Relaxed structures from a DFT study of F at the Σ3 (111)[1-10] symmetric tilt grain boundary in fcc Rh

They can include metastable forms and reference structures, such as a clean host or a free molecule. Learned potentials proposed many of the starting structures, and made any amorphous part.

A periodic cell (1 F and 143 Rh atoms), relaxed in r2SCAN with the first 12 atoms held:
144
Lattice="8.0623 4.6548 0 -8.0623 4.6548 0 0 0 26.3366" pbc="T T T"
Rh -0.672 1.163 0
Rh 2.016 1.164 0
Rh -4.703 3.491 0
Rh -2.016 3.491 0
Rh 0.672 3.491 0
Rh 3.359 3.491 0
Rh 6.047 3.491 0
Rh -3.359 5.818 0
Rh -0.672 5.818 0
Rh 2.016 5.818 0
Rh 4.703 5.818 0
Rh 0.672 8.146 0
Rh 0.67 0.387 2.202
Rh -3.361 2.713 2.204
Rh -0.674 2.713 2.202
Rh 2.013 2.714 2.204
Rh 4.701 2.714 2.2
Rh -4.705 5.041 2.199
Rh -2.017 5.042 2.2
Rh 0.67 5.042 2.202
Rh 3.357 5.041 2.202
Rh 6.045 5.041 2.202
Rh -0.672 7.37 2.203
Rh 2.014 7.369 2.202
Rh -2.019 1.938 4.393
Rh 0.668 1.938 4.393
Rh 3.355 1.937 4.389
Rh -6.048 4.266 4.389
Rh -3.363 4.265 4.389
Rh -0.677 4.266 4.388
Rh 2.012 4.265 4.393
Rh 4.699 4.263 4.388
Rh 7.387 4.265 4.393
Rh -2.019 6.592 4.388
Rh 0.668 6.593 4.393
Rh 3.356 6.592 4.393
Rh -0.676 1.162 6.588
Rh 2.01 1.161 6.587
Rh -4.709 3.488 6.587
Rh -2.018 3.487 6.587
Rh 0.672 3.486 6.596
Rh 3.354 3.491 6.587
Rh 6.043 3.491 6.587
Rh -3.363 5.816 6.582
Rh -0.674 5.816 6.587
Rh 2.012 5.816 6.588
Rh 4.699 5.821 6.596
Rh 0.664 8.141 6.597
Rh 0.669 0.386 8.785
Rh -3.364 2.723 8.804
Rh -0.676 2.714 8.785
Rh 2.019 2.708 8.803
Rh 4.699 2.712 8.774
Rh -4.707 5.041 8.774
Rh -2.02 5.041 8.774
Rh 0.667 5.04 8.785
Rh 3.356 5.04 8.785
Rh 6.042 5.04 8.785
Rh -0.683 7.364 8.802
Rh 2.013 7.368 8.785
Rh 3.319 1.957 10.949
Rh -3.365 4.224 10.949
Rh -1.984 6.613 10.949
Rh -2.019 1.928 10.976
Rh 0.658 1.939 10.976
Rh 4.698 4.249 10.987
Rh -6.039 4.271 10.987
Rh -0.689 4.271 10.987
Rh 2.004 4.27 10.976
Rh 7.392 4.27 10.975
Rh 0.675 6.594 10.975
Rh 3.353 6.582 10.976
F -3.366 5.808 12.637
Rh -0.679 1.16 13.171
Rh 1.998 1.158 13.182
Rh -4.716 3.476 13.183
Rh -2.016 3.478 13.182
Rh 0.665 3.487 13.173
Rh 3.35 3.494 13.182
Rh 6.046 3.496 13.182
Rh -0.667 5.814 13.182
Rh 2.01 5.813 13.171
Rh 4.697 5.812 13.173
Rh 0.666 8.142 13.173
Rh -3.365 4.278 15.343
Rh -4.695 6.583 15.343
Rh -2.035 6.582 15.341
Rh -2.026 1.935 15.369
Rh 0.668 1.941 15.369
Rh 4.698 4.243 15.36
Rh -6.035 4.273 15.36
Rh -0.695 4.274 15.359
Rh 2.007 4.259 15.369
Rh 0.665 6.596 15.369
Rh 3.359 6.589 15.369
Rh -0.674 8.914 15.369
Rh -4.705 5.041 17.549
Rh -2.023 5.041 17.549
Rh -3.364 7.363 17.549
Rh 0.669 0.387 17.552
Rh -3.365 2.711 17.555
Rh -0.681 2.713 17.552
Rh 2.01 2.712 17.555
Rh 0.665 5.042 17.552
Rh 3.353 5.035 17.552
Rh 6.043 5.036 17.552
Rh -0.676 7.367 17.554
Rh 2.014 7.367 17.552
Rh 0.672 3.486 19.74
Rh -3.363 5.816 19.745
Rh 4.699 5.821 19.74
Rh 0.663 8.14 19.74
Rh -0.676 1.161 19.751
Rh -4.707 3.49 19.752
Rh -2.019 3.49 19.752
Rh 3.357 3.487 19.752
Rh 6.041 3.488 19.752
Rh -6.049 5.814 19.752
Rh -0.677 5.814 19.752
Rh 2.012 5.815 19.751
Rh -2.018 1.938 21.945
Rh 0.669 1.938 21.945
Rh 3.357 1.937 21.948
Rh -6.051 4.264 21.945
Rh -3.362 4.265 21.948
Rh -0.673 4.264 21.945
Rh 2.013 4.265 21.945
Rh 4.7 4.267 21.945
Rh -2.018 6.592 21.947
Rh 0.669 6.593 21.945
Rh 3.357 6.592 21.945
Rh -0.675 8.919 21.946
Rh 0.669 0.386 24.134
Rh -3.362 2.714 24.135
Rh -0.674 2.714 24.134
Rh 2.013 2.713 24.135
Rh 4.701 2.713 24.136
Rh -4.705 5.041 24.137
Rh -2.018 5.041 24.136
Rh 0.669 5.041 24.134
Rh 3.357 5.041 24.134
Rh 6.044 5.041 24.134
Rh -0.674 7.368 24.135
Rh 2.013 7.368 24.134

A slab (1 F and 144 Rh atoms, net moment 2.9 μB), relaxed in r2SCAN with the first 12 atoms held:
145
Lattice="8.0623 4.6548 0 -8.0623 4.6548 0 0 0 37.06" pbc="T T F"
Rh -0.671 1.163 19.633
Rh -4.702 3.491 19.633
Rh -2.015 3.491 19.633
Rh 0.672 3.491 19.633
Rh 3.36 3.491 19.633
Rh 6.047 3.491 19.633
Rh -6.046 5.818 19.633
Rh -3.359 5.818 19.633
Rh -0.671 5.818 19.633
Rh 2.016 5.818 19.633
Rh 4.704 5.818 19.633
Rh 0.672 8.146 19.633
F 3.348 5.038 4.938
Rh -0.667 1.15 6.508
Rh 1.997 1.155 6.507
Rh 3.354 3.447 6.497
Rh -4.709 3.514 6.522
Rh -2.024 3.5 6.508
Rh 0.642 3.473 6.522
Rh -3.352 5.809 6.508
Rh -0.687 5.805 6.507
Rh 1.976 5.834 6.497
Rh 4.731 5.833 6.497
Rh -1.997 8.128 6.523
Rh 0.668 8.155 6.508
Rh -2.04 1.924 8.619
Rh 3.356 1.961 8.62
Rh 0.69 6.579 8.62
Rh 0.663 1.937 8.669
Rh -6.047 4.269 8.67
Rh -3.366 4.269 8.669
Rh -0.678 4.259 8.669
Rh 2.013 4.264 8.677
Rh 4.699 4.264 8.677
Rh -2.012 6.591 8.67
Rh 3.356 6.59 8.677
Rh -0.673 8.913 8.669
Rh -3.358 2.714 10.836
Rh -0.673 2.714 10.846
Rh 2.013 2.707 10.836
Rh -7.394 5.04 10.841
Rh -4.706 5.036 10.847
Rh -2.019 5.04 10.841
Rh 0.664 5.043 10.836
Rh 3.356 5.04 10.848
Rh 6.047 5.043 10.836
Rh -3.364 7.362 10.836
Rh -0.678 7.369 10.847
Rh 2.007 7.369 10.836
Rh -0.677 1.16 13.044
Rh 2.012 1.163 13.044
Rh -4.706 3.485 13.049
Rh -2.021 3.487 13.044
Rh 0.672 3.49 13.049
Rh 3.356 3.488 13.046
Rh 6.04 3.49 13.049
Rh -3.362 5.818 13.044
Rh -0.673 5.814 13.044
Rh 2.012 5.816 13.046
Rh 4.7 5.816 13.046
Rh 0.671 8.142 13.044
Rh -2.016 1.938 15.242
Rh 0.67 1.937 15.244
Rh -6.049 4.265 15.244
Rh -3.361 4.265 15.244
Rh -0.674 4.265 15.244
Rh 2.012 4.264 15.241
Rh 4.703 4.264 15.241
Rh 7.389 4.265 15.244
Rh -4.705 6.591 15.242
Rh -2.018 6.592 15.244
Rh 0.669 6.593 15.242
Rh 3.357 6.595 15.241
Rh 0.671 0.387 17.431
Rh -3.36 2.713 17.431
Rh -0.673 2.714 17.433
Rh 2.015 2.715 17.431
Rh 4.702 2.715 17.431
Rh -4.704 5.042 17.433
Rh -2.016 5.042 17.431
Rh 0.672 5.042 17.431
Rh 3.359 5.042 17.43
Rh 6.045 5.042 17.431
Rh -0.673 7.369 17.433
Rh 2.015 7.368 17.431
Rh 0.672 0.387 21.836
Rh -3.359 2.715 21.835
Rh -0.672 2.715 21.836
Rh 2.016 2.715 21.835
Rh 4.703 2.714 21.835
Rh -4.703 5.042 21.836
Rh -2.015 5.042 21.835
Rh 0.672 5.042 21.835
Rh 3.359 5.042 21.835
Rh 6.047 5.042 21.835
Rh -0.672 7.37 21.836
Rh 2.015 7.37 21.835
Rh -2.017 1.938 24.024
Rh 0.671 1.939 24.024
Rh 3.358 1.939 24.024
Rh -6.048 4.266 24.024
Rh -3.36 4.266 24.024
Rh -0.673 4.266 24.024
Rh 2.015 4.266 24.024
Rh 4.702 4.266 24.024
Rh 7.39 4.266 24.024
Rh -2.016 6.593 24.024
Rh 0.671 6.593 24.024
Rh 3.358 6.593 24.024
Rh -0.674 1.162 26.23
Rh 2.013 1.162 26.23
Rh -4.705 3.489 26.23
Rh -2.018 3.489 26.23
Rh 0.67 3.489 26.23
Rh 3.357 3.489 26.23
Rh 6.045 3.489 26.23
Rh -3.362 5.817 26.23
Rh -0.674 5.817 26.23
Rh 2.013 5.817 26.23
Rh 4.701 5.817 26.23
Rh 0.67 8.144 26.23
Rh 0.67 0.387 28.409
Rh -3.361 2.714 28.409
Rh -0.673 2.714 28.409
Rh 2.014 2.714 28.409
Rh 4.702 2.714 28.409
Rh -4.704 5.041 28.409
Rh -2.017 5.041 28.409
Rh 0.67 5.041 28.409
Rh 3.358 5.041 28.409
Rh 6.045 5.041 28.409
Rh -0.673 7.369 28.409
Rh 2.014 7.369 28.409
Rh -2.019 1.937 30.562
Rh 0.668 1.937 30.562
Rh 3.356 1.937 30.562
Rh -6.051 4.264 30.562
Rh -3.363 4.264 30.562
Rh -0.676 4.264 30.562
Rh 2.012 4.264 30.562
Rh 4.699 4.264 30.562
Rh 7.387 4.264 30.562
Rh -2.019 6.591 30.562
Rh 0.668 6.591 30.562
Rh 3.356 6.591 30.562

A slab (1 F and 144 Rh atoms, net moment 4.4 μB), relaxed in r2SCAN with the first 12 atoms held:
145
Lattice="8.0623 4.6548 0 -8.0623 4.6548 0 0 0 37.06" pbc="T T F"
Rh -0.671 1.163 19.633
Rh -4.702 3.491 19.633
Rh -2.015 3.491 19.633
Rh 0.672 3.491 19.633
Rh 3.36 3.491 19.633
Rh 6.047 3.491 19.633
Rh -6.046 5.818 19.633
Rh -3.359 5.818 19.633
Rh -0.671 5.818 19.633
Rh 2.016 5.818 19.633
Rh 4.704 5.818 19.633
Rh 0.672 8.146 19.633
Rh -0.678 1.16 6.508
Rh 2.009 1.16 6.508
Rh -4.709 3.487 6.508
Rh -2.022 3.487 6.508
Rh 0.666 3.487 6.508
Rh 3.353 3.487 6.508
Rh 6.041 3.487 6.508
Rh -3.365 5.814 6.508
Rh -0.678 5.814 6.508
Rh 2.009 5.814 6.508
Rh 4.697 5.814 6.508
Rh 0.666 8.142 6.508
Rh -2.019 1.937 8.661
Rh 0.668 1.937 8.661
Rh 3.356 1.937 8.661
Rh -6.05 4.264 8.661
Rh -3.363 4.264 8.661
Rh -0.675 4.264 8.661
Rh 2.012 4.264 8.661
Rh 4.7 4.264 8.661
Rh 7.387 4.264 8.661
Rh -2.019 6.592 8.661
Rh 0.668 6.592 8.661
Rh 3.356 6.592 8.661
Rh 0.668 0.385 10.84
Rh -3.363 2.712 10.839
Rh -0.676 2.712 10.84
Rh 2.012 2.712 10.84
Rh 4.699 2.712 10.84
Rh -4.707 5.04 10.839
Rh -2.019 5.04 10.839
Rh 0.668 5.04 10.839
Rh 3.355 5.04 10.84
Rh 6.043 5.04 10.839
Rh -0.676 7.367 10.839
Rh 2.012 7.367 10.839
Rh -0.675 1.161 13.045
Rh 2.012 1.161 13.045
Rh -4.707 3.488 13.045
Rh -2.019 3.489 13.045
Rh 0.668 3.489 13.045
Rh 3.356 3.489 13.045
Rh 6.043 3.489 13.045
Rh -3.363 5.816 13.045
Rh -0.675 5.816 13.045
Rh 2.012 5.816 13.045
Rh 4.699 5.816 13.045
Rh 0.668 8.143 13.045
Rh -2.018 1.938 15.242
Rh 0.67 1.938 15.242
Rh 3.357 1.938 15.242
Rh -6.049 4.265 15.242
Rh -3.362 4.265 15.242
Rh -0.674 4.265 15.242
Rh 2.013 4.265 15.242
Rh 4.701 4.265 15.242
Rh 7.388 4.265 15.242
Rh -2.018 6.592 15.242
Rh 0.67 6.592 15.242
Rh 3.357 6.593 15.242
Rh 0.671 0.387 17.431
Rh -3.36 2.714 17.431
Rh -0.673 2.714 17.431
Rh 2.015 2.714 17.431
Rh 4.702 2.714 17.431
Rh -4.704 5.042 17.431
Rh -2.016 5.042 17.431
Rh 0.671 5.042 17.431
Rh 3.358 5.042 17.431
Rh 6.046 5.041 17.431
Rh -0.673 7.369 17.431
Rh 2.015 7.369 17.432
Rh 0.672 0.388 21.834
Rh -3.359 2.715 21.835
Rh -0.671 2.715 21.834
Rh 2.015 2.715 21.834
Rh 4.703 2.715 21.835
Rh -4.701 5.041 21.836
Rh -2.015 5.042 21.835
Rh 0.672 5.044 21.836
Rh 3.359 5.042 21.835
Rh 6.045 5.041 21.836
Rh -0.672 7.37 21.835
Rh 2.016 7.37 21.835
Rh -2.014 1.938 24.023
Rh 0.671 1.939 24.026
Rh 3.356 1.938 24.023
Rh -6.048 4.268 24.024
Rh -3.36 4.266 24.024
Rh -0.671 4.264 24.024
Rh 2.014 4.264 24.023
Rh 4.702 4.266 24.024
Rh 7.391 4.268 24.023
Rh -2.016 6.593 24.023
Rh 0.671 6.594 24.024
Rh 3.359 6.593 24.023
Rh -0.674 1.162 26.234
Rh 2.014 1.162 26.235
Rh -4.705 3.489 26.231
Rh -2.02 3.491 26.224
Rh 0.67 3.489 26.235
Rh 3.36 3.491 26.224
Rh -3.36 5.818 26.231
Rh -0.675 5.817 26.231
Rh 2.015 5.817 26.231
Rh 4.7 5.818 26.231
Rh -2.017 8.143 26.231
Rh 0.67 8.141 26.225
Rh 0.67 0.398 28.426
Rh -3.357 2.714 28.404
Rh -0.663 2.708 28.427
Rh 2.003 2.708 28.428
Rh 4.698 2.714 28.404
Rh -4.707 5.043 28.403
Rh -2.015 5.038 28.404
Rh 0.671 5.039 28.403
Rh 3.356 5.038 28.404
Rh 6.047 5.042 28.403
Rh -0.671 7.372 28.405
Rh 2.012 7.372 28.404
Rh -2.037 1.937 30.555
Rh 0.668 1.937 30.616
Rh -6.041 4.247 30.555
Rh -3.363 4.264 30.556
Rh -0.685 4.28 30.555
Rh 2.022 4.28 30.555
Rh 4.699 4.264 30.556
Rh -4.688 6.593 30.555
Rh -2.019 6.591 30.558
Rh 0.668 6.591 30.556
Rh 3.356 6.592 30.558
Rh -0.684 8.903 30.555
F 0.654 1.922 32.552

A slab (1 F and 143 Rh atoms, net moment 5.8 μB), relaxed in r2SCAN with the first 12 atoms held:
144
Lattice="8.0623 4.6548 0 -8.0623 4.6548 0 0 0 37.06" pbc="T T F"
Rh -0.671 1.163 19.633
Rh -4.702 3.491 19.633
Rh -2.015 3.491 19.633
Rh 0.672 3.491 19.633
Rh 3.36 3.491 19.633
Rh 6.047 3.491 19.633
Rh -6.046 5.818 19.633
Rh -3.359 5.818 19.633
Rh -0.671 5.818 19.633
Rh 2.016 5.818 19.633
Rh 4.704 5.818 19.633
Rh 0.672 8.146 19.633
F 0.808 4.958 5.053
Rh -0.691 1.164 6.518
Rh -4.719 3.498 6.519
Rh -2.051 3.478 6.544
Rh 0.647 3.465 6.505
Rh 3.389 3.466 6.526
Rh 6.042 3.5 6.542
Rh -6.05 5.814 6.512
Rh -3.373 5.806 6.541
Rh 2.019 5.844 6.505
Rh 4.7 5.813 6.512
Rh 0.662 8.173 6.544
Rh 0.654 1.963 8.634
Rh -0.679 4.296 8.633
Rh -1.991 6.575 8.628
Rh 0.639 6.578 8.633
Rh 3.325 6.589 8.633
Rh -2.024 1.94 8.678
Rh 3.357 1.945 8.67
Rh -6.056 4.267 8.678
Rh -3.361 4.265 8.674
Rh 1.998 4.272 8.676
Rh 4.692 4.26 8.671
Rh -0.676 8.917 8.673
Rh -0.673 2.705 10.845
Rh 2.005 2.707 10.831
Rh 4.699 2.712 10.848
Rh -4.706 5.043 10.841
Rh -2.015 5.041 10.834
Rh 0.665 5.042 10.842
Rh 3.357 5.049 10.832
Rh 6.042 5.038 10.841
Rh -0.674 7.365 10.834
Rh 2.021 7.369 10.846
Rh -3.35 2.717 10.857
Rh -7.392 5.027 10.857
Rh -0.675 1.167 13.04
Rh 2.014 1.164 13.047
Rh -4.712 3.485 13.04
Rh 0.67 3.49 13.047
Rh 3.359 3.486 13.033
Rh -3.359 5.814 13.048
Rh -0.674 5.815 13.041
Rh 2.012 5.813 13.048
Rh 4.698 5.813 13.047
Rh -2.016 8.141 13.048
Rh -2.016 3.491 13.052
Rh 0.667 8.139 13.052
Rh -2.017 1.938 15.246
Rh 0.67 1.938 15.242
Rh 3.358 1.938 15.242
Rh -6.049 4.265 15.246
Rh -3.364 4.264 15.242
Rh -0.676 4.265 15.24
Rh 2.015 4.264 15.241
Rh 4.7 4.265 15.242
Rh 7.388 4.268 15.242
Rh -2.018 6.593 15.245
Rh 0.669 6.595 15.241
Rh 3.357 6.593 15.242
Rh 0.671 0.387 17.432
Rh -3.361 2.714 17.432
Rh -0.672 2.715 17.431
Rh 2.015 2.715 17.43
Rh 4.702 2.715 17.432
Rh -4.704 5.042 17.431
Rh -2.015 5.042 17.432
Rh 0.67 5.042 17.433
Rh 3.358 5.042 17.429
Rh 6.046 5.041 17.43
Rh -0.673 7.368 17.432
Rh 2.014 7.368 17.431
Rh -3.359 2.715 21.835
Rh -0.672 2.714 21.836
Rh 2.015 2.714 21.835
Rh 4.703 2.715 21.836
Rh -7.39 5.042 21.835
Rh -4.703 5.042 21.835
Rh -2.016 5.042 21.835
Rh 0.672 5.042 21.835
Rh 3.359 5.042 21.835
Rh 6.047 5.042 21.835
Rh -0.672 7.37 21.835
Rh 2.016 7.369 21.836
Rh -2.016 1.938 24.024
Rh 0.671 1.939 24.024
Rh 3.359 1.938 24.024
Rh -6.047 4.266 24.024
Rh -3.36 4.266 24.024
Rh -0.672 4.266 24.024
Rh 2.015 4.266 24.024
Rh 4.702 4.266 24.024
Rh 7.39 4.266 24.024
Rh -2.016 6.593 24.024
Rh 0.671 6.593 24.024
Rh 3.358 6.593 24.024
Rh -0.674 1.162 26.23
Rh 2.014 1.162 26.23
Rh -4.705 3.489 26.23
Rh -2.018 3.489 26.23
Rh 0.67 3.489 26.23
Rh 3.357 3.489 26.23
Rh 6.045 3.489 26.23
Rh -3.361 5.817 26.23
Rh -0.674 5.817 26.23
Rh 2.014 5.816 26.23
Rh 4.701 5.816 26.23
Rh 0.67 8.144 26.23
Rh 0.671 0.386 28.409
Rh -3.36 2.714 28.409
Rh -0.673 2.714 28.409
Rh 2.014 2.714 28.409
Rh 4.702 2.714 28.409
Rh -4.704 5.041 28.409
Rh -2.017 5.041 28.409
Rh 0.671 5.041 28.409
Rh 3.358 5.041 28.409
Rh 6.046 5.041 28.409
Rh -0.673 7.369 28.409
Rh 2.014 7.369 28.409
Rh -2.019 1.937 30.562
Rh 0.668 1.937 30.562
Rh 3.356 1.937 30.562
Rh -6.05 4.264 30.562
Rh -3.363 4.264 30.562
Rh -0.675 4.264 30.562
Rh 2.012 4.264 30.562
Rh 4.7 4.264 30.562
Rh 7.387 4.264 30.562
Rh -2.019 6.591 30.562
Rh 0.668 6.591 30.562
Rh 3.356 6.591 30.562
